Relaxed structures: Immm V3B4(001) on P63mc AlN(10-10)

5 cells of V3B4(001) on 3 of AlN(10-10), with [010] along [1-210]; the film is strained by +2.6% and +0.5% in the plane and −0.5% along its normal. The learned potential PET-MAD placed the film on the substrate, for up to three pairs of terminations. DFT then relaxed up to 6 Å on each side of the interface, with the rest of the substrate held and the rest of the film rigid, and the same atoms of each slab alone.

The interface (42 Al, 40 B, 42 N and 30 V atoms), relaxed in r2SCAN+rVV10:
154
Lattice="3.1016 0 0 0 14.9154 0 0 0 44.8" pbc="T T F"
N 3.1 3.088 7.252
N 3.1 8.06 7.252
N 3.1 13.032 7.252
Al 3.099 4.838 7.448
Al 3.099 9.81 7.448
Al 3.099 14.782 7.448
Al 1.55 2.504 8.018
Al 1.55 7.476 8.018
Al 1.55 12.448 8.018
N 1.548 0.605 8.081
N 1.548 5.576 8.081
N 1.548 10.548 8.081
N 1.55 3.065 9.891
Al 1.55 4.949 9.927
N 1.55 8.037 9.891
Al 1.55 9.921 9.927
N 1.55 13.008 9.891
Al 1.55 14.893 9.927
N 3.1 0.586 10.777
Al 3.1 2.49 10.774
N 3.1 5.558 10.777
Al 3.1 7.461 10.774
N 3.1 10.53 10.777
Al 3.1 12.433 10.774
N 0 3.066 12.572
Al 0 4.963 12.572
N 0 8.038 12.572
Al 0 9.935 12.572
N 0 13.01 12.572
Al 0 14.907 12.572
N 1.551 0.58 13.467
Al 1.551 2.478 13.467
N 1.551 5.552 13.467
Al 1.551 7.449 13.467
N 1.551 10.524 13.467
Al 1.551 12.421 13.467
N 1.551 3.066 15.258
Al 1.551 4.963 15.258
N 1.551 8.038 15.258
Al 1.551 9.935 15.258
N 1.551 13.01 15.258
Al 1.551 14.907 15.258
N 0 0.58 16.153
Al 0 2.478 16.153
N 0 5.552 16.153
Al 0 7.449 16.153
N 0 10.524 16.153
Al 0 12.421 16.153
N 0 3.066 17.944
Al 0 4.963 17.944
N 0 8.038 17.944
Al 0 9.935 17.944
N 0 13.01 17.944
Al 0 14.907 17.944
N 1.551 0.58 18.839
Al 1.551 2.478 18.839
N 1.551 5.552 18.839
Al 1.551 7.449 18.839
N 1.551 10.524 18.839
Al 1.551 12.421 18.839
N 1.551 3.071 20.598
Al 1.551 4.969 20.615
N 1.551 8.057 20.625
N 1.552 13.001 20.63
Al 1.551 9.958 20.672
Al 1.551 14.895 20.664
Al 0.001 2.45 21.445
N 0 5.569 21.493
Al 0 7.469 21.508
Al 0.001 12.432 21.54
N 0.001 0.576 21.581
N 0.001 10.526 21.607
N 0.001 3.061 23.181
Al 0.001 4.923 23.255
N 0 8.009 23.318
N 0.001 13.106 23.295
Al 0.002 0.089 23.476
Al 0.001 9.934 23.462
Al 1.551 2.613 24.076
N 1.552 5.413 24.14
Al 1.551 7.287 24.153
Al 1.552 12.521 24.178
N 1.552 10.604 24.318
N 1.552 0.676 24.44
V 1.554 5.201 26.153
V 1.554 11.055 26.316
V 1.554 14.282 26.304
V 1.554 2.014 26.416
V 1.555 8.284 26.456
B 0.004 3.666 26.855
B 0.004 6.689 26.902
B 0.004 12.645 26.857
B 0.004 9.681 27.04
B 0.004 0.681 27.085
B 0.004 5.17 27.771
B 0.004 2.214 27.879
B 0.004 8.154 27.898
B 0.004 11.185 27.859
B 0.004 14.087 27.856
V 1.554 3.701 28.703
V 1.555 6.652 28.72
V 1.554 12.636 28.717
V 1.554 0.692 28.774
V 1.555 9.668 28.789
B 0.004 2.202 29.604
B 0.004 5.175 29.553
B 0.004 8.158 29.612
B 0.004 11.155 29.599
B 0.004 14.118 29.598
B 0.004 0.702 30.532
B 0.004 3.695 30.511
B 0.004 6.659 30.514
B 0.004 9.655 30.536
B 0.004 12.636 30.53
V 1.555 2.195 31.174
V 1.555 5.178 31.174
V 1.555 8.161 31.174
V 1.555 11.144 31.174
V 1.555 14.127 31.174
V 0.003 0.702 32.824
V 0.003 3.685 32.824
V 0.003 6.668 32.824
V 0.003 9.652 32.824
V 0.003 12.635 32.824
B 1.554 2.194 33.473
B 1.554 5.177 33.473
B 1.554 8.16 33.473
B 1.554 11.143 33.473
B 1.554 14.126 33.473
B 1.554 0.702 34.403
B 1.554 3.685 34.403
B 1.554 6.668 34.403
B 1.554 9.651 34.403
B 1.554 12.634 34.403
V 0.004 2.194 35.236
V 0.004 5.177 35.236
V 0.004 8.16 35.236
V 0.004 11.143 35.236
V 0.004 14.126 35.236
B 1.552 0.703 36.127
B 1.552 3.686 36.127
B 1.552 6.669 36.127
B 1.552 9.652 36.127
B 1.552 12.635 36.127
B 1.552 2.192 37.096
B 1.552 5.176 37.096
B 1.552 8.159 37.096
B 1.552 11.142 37.096
B 1.552 14.125 37.096
V 0.001 0.703 37.585
V 0.001 3.686 37.585
V 0.001 6.669 37.585
V 0.001 9.652 37.585
V 0.001 12.635 37.585

The strained slab of Immm V3B4(001) alone (40 B and 30 V atoms), relaxed in r2SCAN+rVV10:
70
Lattice="3.1016 0 0 0 14.9154 0 0 0 25.6" pbc="T T F"
V 1.556 2.202 7.171
V 1.556 5.185 7.171
V 1.556 8.168 7.171
V 1.556 11.151 7.171
V 1.556 14.134 7.171
B 0.005 0.711 7.725
B 0.005 3.694 7.725
B 0.005 6.677 7.725
B 0.005 9.66 7.725
B 0.005 12.643 7.725
B 0.005 2.202 8.647
B 0.005 5.185 8.647
B 0.005 8.168 8.647
B 0.005 11.151 8.647
B 0.005 14.134 8.647
V 1.556 0.711 9.548
V 1.556 3.694 9.548
V 1.556 6.677 9.548
V 1.556 9.66 9.548
V 1.556 12.643 9.548
B 0.005 2.202 10.391
B 0.005 5.185 10.391
B 0.005 8.168 10.391
B 0.005 11.151 10.391
B 0.005 14.134 10.391
B 0.005 0.711 11.321
B 0.005 3.694 11.321
B 0.005 6.677 11.321
B 0.005 9.66 11.321
B 0.005 12.643 11.321
V 1.556 2.202 11.972
V 1.556 5.185 11.972
V 1.556 8.168 11.972
V 1.556 11.151 11.972
V 1.556 14.134 11.972
V 0.004 0.71 13.623
V 0.004 3.693 13.623
V 0.004 6.676 13.623
V 0.004 9.659 13.623
V 0.004 12.642 13.623
B 1.556 2.201 14.272
B 1.556 5.184 14.272
B 1.556 8.167 14.272
B 1.556 11.15 14.272
B 1.556 14.133 14.272
B 1.555 0.709 15.201
B 1.555 3.693 15.201
B 1.555 6.676 15.201
B 1.555 9.659 15.201
B 1.555 12.642 15.201
V 0.005 2.201 16.034
V 0.005 5.184 16.034
V 0.005 8.167 16.034
V 0.005 11.15 16.034
V 0.005 14.134 16.034
B 1.554 0.71 16.926
B 1.554 3.693 16.926
B 1.554 6.677 16.926
B 1.554 9.659 16.926
B 1.554 12.643 16.926
B 1.554 2.2 17.895
B 1.554 5.183 17.895
B 1.554 8.166 17.895
B 1.554 11.149 17.895
B 1.554 14.132 17.895
V 0.002 0.71 18.384
V 0.002 3.693 18.384
V 0.002 6.676 18.384
V 0.002 9.659 18.384
V 0.002 12.642 18.384
